Relaxed structures from a DFT study of Mo at the coincidence interface of Ru(0001) with β-Si3N4(0001)

They can include metastable forms and reference structures, such as a clean host or a free molecule. Learned potentials proposed many of the starting structures, and made any amorphous part.

A periodic cell (MoRu95), relaxed in r2SCAN:
96
Lattice="10.8164 0 0 -5.4082 9.3673 0 0 0 12.787" pbc="T T T"
Mo -0.002 1.561 1.065
Ru 2.717 1.566 1.064
Ru 5.406 1.558 1.064
Ru 8.095 1.566 1.065
Ru -1.367 3.912 1.064
Ru 1.363 3.912 1.064
Ru 4.052 3.901 1.064
Ru 6.761 3.901 1.065
Ru -2.704 6.245 1.064
Ru -0.002 6.241 1.064
Ru 2.7 6.245 1.064
Ru 5.406 6.247 1.064
Ru -4.056 8.571 1.064
Ru -1.356 8.587 1.065
Ru 1.352 8.588 1.064
Ru 4.052 8.57 1.065
Ru 1.358 0.776 3.2
Ru 4.054 0.78 3.199
Ru 6.759 0.78 3.199
Ru 9.454 0.775 3.2
Ru -0.002 3.132 3.2
Ru 2.699 3.121 3.195
Ru 5.406 3.122 3.194
Ru 8.113 3.12 3.195
Ru -1.354 5.464 3.199
Ru 1.349 5.464 3.199
Ru 4.054 5.464 3.195
Ru 6.759 5.465 3.195
Ru -2.706 7.806 3.199
Ru -0.002 7.806 3.195
Ru 2.702 7.807 3.199
Ru 5.406 7.809 3.195
Ru -0.002 1.561 5.321
Ru 2.704 1.566 5.334
Ru 5.406 1.562 5.328
Ru 8.108 1.566 5.334
Ru -1.359 3.902 5.333
Ru 1.356 3.902 5.333
Ru 4.055 3.902 5.326
Ru 6.758 3.903 5.326
Ru -2.707 6.244 5.328
Ru -0.002 6.245 5.328
Ru 2.703 6.244 5.328
Ru 5.406 6.244 5.326
Ru -4.061 8.582 5.333
Ru -1.354 8.586 5.328
Ru 1.349 8.586 5.328
Ru 4.057 8.582 5.333
Ru 1.349 0.781 7.458
Ru 4.056 0.78 7.458
Ru 6.756 0.78 7.458
Ru 9.463 0.781 7.457
Ru -0.002 3.122 7.458
Ru 2.701 3.123 7.458
Ru 5.406 3.123 7.458
Ru 8.111 3.122 7.457
Ru -1.355 5.466 7.458
Ru 1.35 5.466 7.458
Ru 4.054 5.464 7.458
Ru 6.758 5.464 7.458
Ru -2.704 7.805 7.458
Ru -0.002 7.806 7.458
Ru 2.7 7.805 7.458
Ru 5.406 7.806 7.458
Ru -0.002 1.561 9.595
Ru 2.704 1.566 9.582
Ru 5.406 1.561 9.587
Ru 8.108 1.565 9.582
Ru -1.359 3.902 9.582
Ru 1.356 3.902 9.583
Ru 4.055 3.902 9.59
Ru 6.758 3.903 9.59
Ru -2.707 6.244 9.587
Ru -0.002 6.245 9.588
Ru 2.703 6.244 9.588
Ru 5.407 6.244 9.589
Ru -4.061 8.582 9.582
Ru -1.353 8.586 9.588
Ru 1.35 8.586 9.588
Ru 4.057 8.582 9.582
Ru 1.358 0.776 11.715
Ru 4.054 0.78 11.716
Ru 6.759 0.78 11.716
Ru 9.455 0.776 11.715
Ru -0.002 3.131 11.716
Ru 2.699 3.121 11.72
Ru 5.406 3.122 11.721
Ru 8.113 3.12 11.72
Ru -1.354 5.464 11.716
Ru 1.349 5.464 11.716
Ru 4.054 5.464 11.72
Ru 6.759 5.465 11.721
Ru -2.706 7.806 11.716
Ru -0.002 7.806 11.72
Ru 2.703 7.807 11.716
Ru 5.406 7.809 11.72

A periodic cell (MoRu96), relaxed in r2SCAN:
97
Lattice="10.8164 0 0 -5.4082 9.3673 0 0 0 12.787" pbc="T T T"
Mo 1.358 0.77 0.148
Ru 5.475 1.515 1.068
Ru 8.055 1.514 1.068
Ru 1.358 3.856 1.079
Ru 6.765 3.888 1.068
Ru -1.35 3.955 1.067
Ru 4.066 3.955 1.067
Ru -2.644 6.192 1.068
Ru -0.001 6.223 1.073
Ru 2.715 6.224 1.072
Ru 5.357 6.192 1.068
Ru -1.376 8.586 1.079
Ru 1.358 8.578 1.073
Ru 4.089 8.587 1.081
Ru -0.328 1.734 1.319
Ru 3.043 1.736 1.321
Ru -4.051 8.191 1.316
Ru 1.357 0.764 3.19
Ru 6.766 0.756 3.229
Ru 5.424 3.114 3.203
Ru 8.106 3.114 3.204
Ru 1.357 5.448 3.213
Ru 6.765 5.435 3.204
Ru -1.34 5.451 3.227
Ru 4.055 5.452 3.229
Ru 0.004 7.79 3.212
Ru 2.709 7.79 3.213
Ru 4.116 0.722 3.295
Ru 9.413 0.722 3.295
Ru 0.014 3.175 3.293
Ru 2.699 3.176 3.294
Ru -2.636 7.763 3.293
Ru 5.35 7.764 3.293
Ru 0.009 1.542 5.34
Ru 2.705 1.542 5.341
Ru 5.437 1.56 5.341
Ru 8.094 1.56 5.342
Ru -1.371 3.9 5.341
Ru 4.086 3.899 5.341
Ru 6.766 3.886 5.342
Ru -2.698 6.201 5.341
Ru 0.011 6.232 5.344
Ru 2.703 6.232 5.342
Ru 5.413 6.201 5.341
Ru -4.051 8.575 5.34
Ru 1.357 8.563 5.343
Ru 1.357 3.912 5.351
Ru -1.325 8.556 5.35
Ru 4.04 8.556 5.351
Ru 4.104 0.741 7.405
Ru 9.426 0.74 7.406
Ru 0.004 3.156 7.407
Ru 2.709 3.155 7.407
Ru -2.658 7.764 7.408
Ru 5.372 7.764 7.407
Ru 1.357 0.764 7.49
Ru 6.766 0.757 7.46
Ru 5.424 3.113 7.474
Ru 8.108 3.113 7.475
Ru 6.765 5.437 7.474
Ru -1.341 5.451 7.46
Ru 1.357 5.452 7.465
Ru 4.056 5.451 7.461
Ru 0.008 7.788 7.466
Ru 2.706 7.788 7.466
Ru -0.252 1.691 9.4
Ru 2.966 1.69 9.401
Ru -4.051 8.278 9.403
Ru 5.447 1.529 9.592
Ru 8.084 1.529 9.594
Ru -1.35 3.923 9.594
Ru 1.358 3.874 9.59
Ru 4.063 3.922 9.593
Ru 6.765 3.888 9.618
Ru -2.669 6.208 9.594
Ru 0.004 6.227 9.609
Ru 2.71 6.227 9.609
Ru 5.384 6.208 9.594
Ru -1.358 8.578 9.59
Ru 1.357 8.571 9.609
Ru 4.074 8.577 9.589
Ru 1.356 0.768 10.758
Ru 4.067 0.774 11.725
Ru 6.765 0.763 11.722
Ru 9.464 0.773 11.723
Ru -0.005 3.105 11.724
Ru 2.719 3.106 11.723
Ru 5.406 3.103 11.732
Ru 8.123 3.104 11.732
Ru -1.347 5.447 11.723
Ru 1.357 5.436 11.731
Ru 4.062 5.448 11.723
Ru 6.765 5.457 11.732
Ru -2.705 7.781 11.724
Ru -0.008 7.796 11.732
Ru 2.72 7.796 11.732
Ru 5.417 7.782 11.723

A periodic cell (MoN96Ru149Si72), relaxed in r2SCAN with the first 67 atoms held:
318
Lattice="13.5215 0 0 -6.7608 11.71 0 0 0 24.551" pbc="T T T"
Ru 2.24 0.791 0.638
Ru 4.955 5.45 0.638
Ru -3.128 5.488 0.618
Ru -0.438 5.472 0.638
Ru 6.314 7.772 0.618
Ru -3.189 10.163 0.618
Ru 4.944 0.763 0.735
Ru -0.457 0.888 0.662
Ru -1.814 3.144 0.735
Ru 6.22 3.066 0.662
Ru 9.002 3.11 0.68
Ru 7.588 5.405 0.707
Ru -1.715 7.775 0.707
Ru 0.995 7.759 0.662
Ru 3.627 7.806 0.735
Ru -0.434 10.147 0.68
Ru -5.877 10.243 0.707
Ru 4.95 10.166 0.68
Ru 7.614 0.785 0.839
Ru 10.392 0.82 0.839
Ru 3.578 3.05 0.823
Ru 0.849 3.183 0.823
Ru 2.329 5.48 0.823
Ru -4.508 7.808 0.788
Ru 2.273 10.108 0.839
N 11.282 1.07 21.818
N 2.063 1.39 21.819
N 6.953 1.432 21.818
N 4.525 4.998 21.819
N 0.169 5.326 21.819
N 8.827 5.316 21.804
N -2.257 8.893 21.804
N 2.044 9.211 21.818
N 6.948 9.215 21.804
Si 9.543 3.704 21.879
Si -1.563 5.524 21.944
Si 5.563 6.399 21.944
Si 5.194 9.401 21.879
Si -1.219 10.318 21.879
Si -4.003 11.5 21.944
N 4.497 0.027 22.009
Si 5.221 1.648 21.953
Si -1.186 2.462 21.953
N -2.228 3.9 22.009
Si 2.723 7.603 21.953
N 4.488 7.787 22.009
N 9.013 0.001 23.216
Si 10.805 0.17 23.215
Si 7.971 1.469 23.215
N 8.974 2.833 23.203
N 2.252 3.904 23.213
Si 8.375 6.158 23.232
N -4.508 7.808 23.184
Si -2.761 8.08 23.232
Si 7.904 9.185 23.232
Si 1.502 10.075 23.215
N -0.181 10.261 23.203
N 4.724 10.329 23.203
Si 1.597 2.174 23.281
Si 4.079 4.202 23.281
Si 1.082 5.337 23.281
N -0.166 2.264 23.372
N 4.882 2.631 23.372
N -2.109 6.414 23.38
N 6.606 6.427 23.38
N 2.041 6.818 23.372
N -4.501 10.583 23.38
Ru 10.339 3.919 2.738
Ru 4.985 8.603 2.736
Ru -1.803 10.901 2.737
Ru 0.915 1.542 2.778
Ru 3.596 1.509 2.806
Ru 6.29 1.57 2.788
Ru 11.735 1.579 2.788
Ru -0.494 3.94 2.807
Ru 2.254 3.905 2.819
Ru 4.968 3.926 2.779
Ru 7.652 3.89 2.763
Ru -1.825 6.237 2.842
Ru 0.878 6.246 2.78
Ru 9.012 6.202 2.764
Ru 3.657 6.266 2.808
Ru 6.313 6.271 2.841
Ru -3.114 8.609 2.758
Ru -0.432 8.587 2.764
Ru 2.258 8.568 2.786
Ru 7.625 8.614 2.756
Ru -4.487 10.917 2.842
Ru 6.301 10.947 2.763
Ru 8.994 1.583 2.864
Ru 0.895 10.902 2.863
Ru 3.634 10.941 2.863
Ru 2.25 0.777 4.908
Ru 4.96 0.773 4.934
Ru 7.646 0.779 4.934
Ru 10.368 0.795 4.934
Ru 13.067 0.783 4.924
Ru 0.886 3.117 4.924
Ru 3.617 3.116 4.926
Ru 6.308 3.12 4.926
Ru 9.013 3.145 4.927
Ru 11.709 3.121 4.934
Ru -0.453 5.469 4.908
Ru 2.252 5.479 4.925
Ru 4.959 5.463 4.909
Ru 7.665 5.459 4.906
Ru 10.355 5.455 4.922
Ru -1.802 7.815 4.906
Ru 0.902 7.806 4.928
Ru 3.608 7.817 4.933
Ru 6.304 7.82 4.923
Ru 9.012 7.806 4.904
Ru -3.144 10.149 4.919
Ru -0.471 10.141 4.925
Ru 2.26 10.136 4.933
Ru 4.973 10.136 4.924
Ru 7.649 10.152 4.903
Ru 2.254 3.906 7.044
Ru -3.161 8.587 7.04
Ru 7.666 8.579 7.042
Ru 11.737 1.548 7.089
Ru 0.901 1.568 7.09
Ru 3.61 1.583 7.093
Ru 6.314 1.582 7.09
Ru 9.021 1.565 7.094
Ru -0.436 3.891 7.093
Ru 4.956 3.899 7.087
Ru 7.677 3.899 7.063
Ru 10.37 3.883 7.066
Ru 0.908 6.246 7.09
Ru 3.586 6.242 7.091
Ru 6.313 6.248 7.069
Ru -1.8 6.26 7.074
Ru 9.021 6.26 7.059
Ru -0.455 8.596 7.071
Ru 2.235 8.58 7.091
Ru 4.941 8.591 7.074
Ru -4.513 10.929 7.079
Ru -1.792 10.946 7.071
Ru 0.899 10.933 7.088
Ru 3.603 10.926 7.089
Ru 6.303 10.927 7.064
Ru -3.152 10.138 9.147
Ru 7.622 10.101 9.149
Ru -0.428 0.748 9.244
Ru 2.248 0.802 9.161
Ru 7.663 0.79 9.215
Ru 10.378 0.77 9.216
Ru 4.961 0.853 9.209
Ru -1.744 3.08 9.203
Ru 9.016 3.119 9.219
Ru 6.331 3.158 9.249
Ru 4.936 5.446 9.15
Ru -0.431 5.454 9.155
Ru 7.722 5.457 9.154
Ru 10.347 5.463 9.158
Ru 0.858 7.803 9.249
Ru 3.54 7.775 9.21
Ru 6.321 7.819 9.152
Ru 9.005 7.81 9.21
Ru -1.836 7.861 9.162
Ru 2.239 10.142 9.216
Ru -0.446 10.154 9.21
Ru 4.947 10.153 9.21
Ru 0.901 3.091 9.263
Ru 3.637 3.139 9.262
Ru 2.224 5.481 9.263
Ru -1.845 6.275 11.117
Ru 6.347 6.264 11.099
Ru -4.518 10.876 11.11
Ru 10.5 3.881 11.228
Ru 4.897 8.473 11.221
Ru -1.867 11.046 11.221
Ru 11.728 1.409 11.287
Ru 9.041 1.505 11.264
Ru 6.427 1.627 11.286
Ru 2.256 3.901 11.257
Ru 7.696 3.987 11.325
Ru -3.118 8.637 11.316
Ru -0.551 8.564 11.329
Ru 7.594 8.591 11.314
Ru 2.13 8.651 11.287
Ru 3.545 10.932 11.263
Ru 6.379 10.865 11.326
Ru 0.931 10.97 11.263
Ru 0.971 1.506 11.356
Ru 3.565 1.657 11.382
Ru -0.345 3.906 11.382
Ru 4.977 3.992 11.353
Ru 0.828 6.217 11.358
Ru 3.546 6.161 11.38
Mo 9.057 6.208 11.396
N 2.102 1.391 13.22
N 4.518 5.031 13.224
N 0.148 5.294 13.222
N -2.15 8.772 13.231
N 7.011 9.366 13.231
N 11.316 1.207 13.322
N 6.817 1.39 13.323
Si 5.108 1.554 13.331
Si -1.211 2.607 13.326
Si 9.374 3.726 13.314
N 8.711 5.319 13.268
Si -1.59 5.582 13.288
Si 5.643 6.384 13.283
Si 2.872 7.554 13.33
N 2.162 9.118 13.323
Si 5.303 9.534 13.311
Si -1.151 10.168 13.311
Si -4.046 11.451 13.281
N 11.139 3.968 13.368
N 4.641 7.88 13.359
N -2.252 11.568 13.358
N 2.255 3.907 14.518
N 9.016 0.003 14.552
Si 10.768 0.255 14.626
Si 7.918 1.392 14.628
Si 1.57 2.297 14.617
Si 3.992 4.119 14.618
Si 1.202 5.303 14.617
N -4.501 7.816 14.592
Si -2.745 7.975 14.645
Si 7.998 9.252 14.644
Si 1.602 10.068 14.627
N -0.175 2.519 14.723
N 4.668 2.495 14.726
N 8.93 2.836 14.713
Si 8.287 6.219 14.678
N 2.27 6.702 14.723
N -0.155 10.229 14.708
N 4.747 10.364 14.707
N -4.51 10.655 14.746
N -2.043 6.392 14.75
N 6.563 6.381 14.753
N 4.52 0.005 16.112
N 11.27 1.058 16.114
N 2.024 1.434 16.097
N 6.973 1.425 16.116
Si 5.223 1.626 16.144
Si -1.204 2.474 16.142
Si 9.501 3.711 16.124
N 11.266 3.895 16.115
N 4.511 4.941 16.099
N 0.23 5.342 16.097
N 8.788 5.332 16.112
Si -1.532 5.51 16.148
Si 5.538 6.382 16.148
Si 2.745 7.615 16.142
N 4.502 7.816 16.112
N -2.24 8.848 16.096
N 2.042 9.231 16.114
N 6.986 9.25 16.094
Si 5.226 9.437 16.118
Si -1.199 10.278 16.119
Si -4.001 11.535 16.145
N 9.015 0.002 17.53
Si 10.772 0.196 17.538
Si 7.968 1.426 17.54
Si 1.539 2.29 17.538
N 2.254 3.905 17.521
Si 4.011 4.094 17.539
Si 1.212 5.332 17.538
Si 8.297 6.194 17.543
N -4.506 7.809 17.524
Si -2.747 7.995 17.532
Si 7.975 9.239 17.531
Si 1.544 10.093 17.539
N -0.219 2.46 17.581
N 4.742 2.486 17.582
N 8.997 2.866 17.558
N -2.014 6.383 17.58
N 6.534 6.364 17.582
N 2.24 6.769 17.581
N -0.218 10.265 17.556
N 4.745 10.294 17.554
N -4.517 10.681 17.578
N 4.505 0.004 19.029
N 11.287 1.037 18.981
N 2.017 1.424 18.983
N 6.981 1.452 18.982
Si 5.221 1.622 19.027
Si -1.207 2.477 19.026
Si 9.514 3.715 18.993
N -2.251 3.906 19.03
N 4.52 4.941 18.984
N 0.223 5.35 18.983
N 8.777 5.326 18.976
Si -1.537 5.521 19.024
Si 5.547 6.38 19.025
Si 2.747 7.616 19.027
N 4.506 7.806 19.03
N -2.238 8.844 18.969
N 2.014 9.225 18.982
N 6.984 9.256 18.968
Si 5.22 9.423 18.989
Si -1.212 10.287 18.99
Si -4.011 11.525 19.023
N 9.014 0.001 20.439
Si 10.777 0.182 20.408
Si 7.976 1.437 20.409
Si 1.539 2.287 20.418
N 9.018 2.866 20.421
N 2.253 3.905 20.442
Si 4.011 4.095 20.418
Si 1.209 5.332 20.418
Si 8.296 6.197 20.401
N -4.508 7.809 20.419
Si -2.753 7.994 20.398
Si 7.975 9.236 20.398
Si 1.528 10.094 20.408
N -0.231 10.282 20.42
N 4.733 10.275 20.42
N -0.217 2.463 20.471
N 4.736 2.487 20.471
N -2.029 6.383 20.467
N 6.54 6.375 20.468
N 2.239 6.764 20.47
N -4.512 10.667 20.466

A periodic cell (MoN96Ru149Si72), relaxed in r2SCAN with the first 67 atoms held:
318
Lattice="13.5215 0 0 -6.7608 11.71 0 0 0 24.551" pbc="T T T"
Ru 2.24 0.791 0.638
Ru 4.955 5.45 0.638
Ru -3.128 5.488 0.618
Ru -0.438 5.472 0.638
Ru 6.314 7.772 0.618
Ru -3.189 10.163 0.618
Ru 4.944 0.763 0.735
Ru -0.457 0.888 0.662
Ru -1.814 3.144 0.735
Ru 6.22 3.066 0.662
Ru 9.002 3.11 0.68
Ru 7.588 5.405 0.707
Ru -1.715 7.775 0.707
Ru 0.995 7.759 0.662
Ru 3.627 7.806 0.735
Ru -0.434 10.147 0.68
Ru -5.877 10.243 0.707
Ru 4.95 10.166 0.68
Ru 7.614 0.785 0.839
Ru 10.392 0.82 0.839
Ru 3.578 3.05 0.823
Ru 0.849 3.183 0.823
Ru 2.329 5.48 0.823
Ru -4.508 7.808 0.788
Ru 2.273 10.108 0.839
N 11.282 1.07 21.818
N 2.063 1.39 21.819
N 6.953 1.432 21.818
N 4.525 4.998 21.819
N 0.169 5.326 21.819
N 8.827 5.316 21.804
N -2.257 8.893 21.804
N 2.044 9.211 21.818
N 6.948 9.215 21.804
Si 9.543 3.704 21.879
Si -1.563 5.524 21.944
Si 5.563 6.399 21.944
Si 5.194 9.401 21.879
Si -1.219 10.318 21.879
Si -4.003 11.5 21.944
N 4.497 0.027 22.009
Si 5.221 1.648 21.953
Si -1.186 2.462 21.953
N -2.228 3.9 22.009
Si 2.723 7.603 21.953
N 4.488 7.787 22.009
N 9.013 0.001 23.216
Si 10.805 0.17 23.215
Si 7.971 1.469 23.215
N 8.974 2.833 23.203
N 2.252 3.904 23.213
Si 8.375 6.158 23.232
N -4.508 7.808 23.184
Si -2.761 8.08 23.232
Si 7.904 9.185 23.232
Si 1.502 10.075 23.215
N -0.181 10.261 23.203
N 4.724 10.329 23.203
Si 1.597 2.174 23.281
Si 4.079 4.202 23.281
Si 1.082 5.337 23.281
N -0.166 2.264 23.372
N 4.882 2.631 23.372
N -2.109 6.414 23.38
N 6.606 6.427 23.38
N 2.041 6.818 23.372
N -4.501 10.583 23.38
Ru 10.342 3.921 2.737
Ru 4.987 8.602 2.736
Ru -1.802 10.901 2.737
Ru 0.918 1.542 2.783
Ru 3.596 1.509 2.806
Ru 6.291 1.569 2.788
Ru 11.736 1.578 2.788
Ru -0.492 3.94 2.808
Ru 2.256 3.906 2.822
Ru 4.97 3.925 2.78
Ru 7.653 3.89 2.763
Ru -1.825 6.235 2.844
Ru 0.88 6.245 2.778
Ru 9.014 6.202 2.757
Ru 3.659 6.264 2.808
Ru 6.315 6.27 2.842
Ru -3.114 8.607 2.756
Ru -0.429 8.588 2.762
Ru 2.26 8.567 2.786
Ru 7.626 8.613 2.756
Ru -4.486 10.917 2.843
Ru 6.303 10.946 2.765
Ru 8.996 1.583 2.864
Ru 0.897 10.902 2.863
Ru 3.636 10.94 2.862
Ru -0.45 0.782 4.926
Ru 2.252 0.776 4.914
Ru 4.965 0.771 4.935
Ru 7.65 0.779 4.933
Ru 10.371 0.794 4.932
Ru 0.891 3.115 4.923
Ru 3.619 3.114 4.925
Ru 6.314 3.12 4.926
Ru 9.018 3.143 4.924
Ru 11.711 3.121 4.934
Ru -0.45 5.469 4.908
Ru 2.256 5.481 4.927
Ru 4.965 5.463 4.911
Ru 7.668 5.456 4.906
Ru 10.359 5.452 4.923
Ru -4.506 7.806 4.905
Ru -1.798 7.814 4.901
Ru 0.906 7.805 4.926
Ru 3.612 7.816 4.934
Ru 6.306 7.817 4.921
Ru -3.139 10.143 4.914
Ru -0.468 10.141 4.923
Ru 2.265 10.136 4.931
Ru 4.974 10.134 4.923
Ru 7.651 10.149 4.905
Ru 2.265 3.902 7.042
Ru 9.025 6.261 7.047
Ru -3.165 8.581 7.043
Ru 7.677 8.576 7.05
Ru 0.909 1.566 7.103
Ru 3.615 1.587 7.087
Ru 6.323 1.583 7.09
Ru 9.027 1.563 7.092
Ru 11.738 1.558 7.086
Ru -0.439 3.889 7.088
Ru 4.961 3.899 7.091
Ru 7.678 3.9 7.071
Ru 10.381 3.885 7.074
Ru 0.912 6.243 7.089
Ru 3.595 6.24 7.092
Ru 6.323 6.24 7.082
Ru -1.795 6.252 7.079
Ru -0.447 8.595 7.064
Ru 2.241 8.579 7.088
Ru 4.948 8.587 7.073
Ru -4.511 10.919 7.074
Ru -1.789 10.944 7.065
Ru 0.905 10.935 7.084
Ru 3.611 10.926 7.089
Ru 6.313 10.919 7.06
Ru -1.819 7.862 9.148
Ru -3.141 10.127 9.136
Ru -0.422 0.739 9.231
Ru 2.256 0.79 9.175
Ru 4.973 0.848 9.209
Ru 7.675 0.792 9.216
Ru 10.384 0.769 9.219
Ru -1.728 3.077 9.226
Ru 9.025 3.109 9.216
Ru -0.422 5.449 9.16
Ru 4.947 5.449 9.162
Ru 7.733 5.454 9.155
Ru 10.361 5.467 9.15
Ru -4.5 7.805 9.233
Ru 0.866 7.799 9.244
Ru 3.546 7.777 9.21
Ru 6.327 7.811 9.153
Ru 2.247 10.144 9.213
Ru 4.95 10.148 9.21
Ru 7.626 10.097 9.159
Ru -0.44 10.157 9.203
Ru 0.913 3.091 9.258
Ru 3.639 3.143 9.259
Ru 6.337 3.159 9.25
Ru 2.23 5.483 9.26
Ru -1.834 6.281 11.11
Ru 6.369 6.258 11.115
Ru -4.503 10.838 11.117
Ru 10.505 3.915 11.223
Ru 4.903 8.459 11.221
Ru -1.863 11.027 11.213
Ru 11.738 1.42 11.298
Ru 9.045 1.503 11.273
Ru 3.602 1.641 11.323
Ru 6.445 1.637 11.29
Ru 2.277 3.915 11.258
Ru 7.701 4.001 11.338
Ru 9.051 6.188 11.307
Ru -3.101 8.626 11.306
Ru -0.54 8.566 11.313
Ru 2.132 8.649 11.283
Ru 7.604 8.585 11.314
Ru 6.39 10.842 11.334
Ru 3.558 10.932 11.266
Ru 0.941 10.969 11.259
Mo 0.987 1.495 11.381
Ru -0.325 3.869 11.421
Ru 4.973 3.986 11.36
Ru 0.83 6.212 11.353
Ru 3.555 6.169 11.374
N 2.047 1.396 13.248
N 4.501 5.032 13.224
N 0.14 5.29 13.22
N 8.656 5.292 13.223
N -2.164 8.779 13.233
N 6.992 9.382 13.222
N 11.282 1.23 13.33
N 6.815 1.388 13.327
Si 5.11 1.565 13.329
Si -1.235 2.624 13.349
Si 9.365 3.727 13.312
Si -1.594 5.597 13.284
Si 5.622 6.388 13.282
Si 2.856 7.56 13.328
N 2.146 9.124 13.321
Si 5.28 9.545 13.309
Si -1.174 10.177 13.314
Si -4.069 11.467 13.28
N -2.272 11.586 13.35
N 11.123 3.989 13.366
N 4.626 7.887 13.357
N 2.243 3.911 14.53
N 9.004 0.004 14.558
Si 10.753 0.263 14.633
Si 7.911 1.394 14.633
Si 1.548 2.308 14.644
Si 3.98 4.122 14.621
Si 1.192 5.308 14.619
Si 8.269 6.213 14.638
N 9.002 7.815 14.577
Si -2.765 7.98 14.642
Si 7.984 9.255 14.637
Si 1.587 10.071 14.626
N -0.196 2.528 14.743
N 4.66 2.5 14.725
N 8.923 2.837 14.712
N -2.053 6.4 14.747
N 6.546 6.388 14.746
N 2.258 6.707 14.722
N -0.17 10.236 14.706
N 4.734 10.373 14.71
N -4.524 10.66 14.745
N 4.508 0.008 16.111
N 11.256 1.062 16.122
N 2.012 1.438 16.109
N 6.963 1.429 16.118
Si 5.213 1.629 16.143
Si 9.487 3.718 16.12
N 11.252 3.901 16.118
N 4.502 4.946 16.099
N 0.219 5.348 16.098
N 8.773 5.336 16.09
Si -1.544 5.515 16.146
Si 5.528 6.388 16.145
Si 2.735 7.62 16.141
N 4.491 7.821 16.111
N -2.255 8.852 16.094
N 2.029 9.234 16.113
N 6.976 9.253 16.09
Si 5.216 9.442 16.118
Si -1.212 10.28 16.119
Si -4.013 11.537 16.145
Si -1.221 2.48 16.157
N 9.006 0.004 17.533
Si 10.763 0.197 17.544
Si 7.96 1.429 17.541
Si 1.53 2.293 17.548
N 2.245 3.909 17.525
Si 4.003 4.098 17.54
Si 1.204 5.336 17.538
Si 8.289 6.197 17.528
N 9.007 7.812 17.519
Si -2.757 7.998 17.531
Si 7.967 9.241 17.527
Si 1.534 10.095 17.539
N -0.228 2.465 17.59
N 4.733 2.489 17.583
N 8.987 2.871 17.556
N -2.022 6.386 17.581
N 6.526 6.367 17.578
N 2.232 6.772 17.58
N -0.228 10.266 17.554
N 4.737 10.296 17.556
N -4.525 10.682 17.578
N 4.5 0.006 19.029
N 11.281 1.038 18.985
N 2.012 1.425 18.987
N 6.975 1.454 18.983
Si 5.215 1.623 19.027
Si -1.215 2.479 19.033
Si 9.507 3.718 18.99
N -2.257 3.908 19.032
N 4.515 4.943 18.984
N 8.771 5.329 18.966
N 0.217 5.353 18.983
Si -1.543 5.523 19.024
Si 5.543 6.382 19.023
Si 2.743 7.618 19.026
N 4.501 7.807 19.029
N -2.245 8.845 18.969
N 2.008 9.227 18.98
N 6.979 9.257 18.967
Si 5.216 9.424 18.99
Si -1.218 10.288 18.99
Si -4.016 11.525 19.023
N 9.011 0.002 20.44
Si 10.773 0.182 20.41
Si 7.973 1.438 20.408
Si 1.536 2.288 20.421
N 9.015 2.868 20.42
N 2.25 3.906 20.442
Si 4.008 4.096 20.419
Si 1.206 5.334 20.418
Si 8.294 6.196 20.397
N 9.011 7.809 20.418
Si -2.755 7.994 20.398
Si 7.973 9.236 20.396
Si 1.525 10.095 20.408
N -0.234 10.283 20.419
N 4.73 10.275 20.421
N -0.219 2.465 20.473
N 4.733 2.488 20.472
N -2.032 6.384 20.468
N 6.538 6.375 20.466
N 2.237 6.765 20.47
N -4.515 10.667 20.467
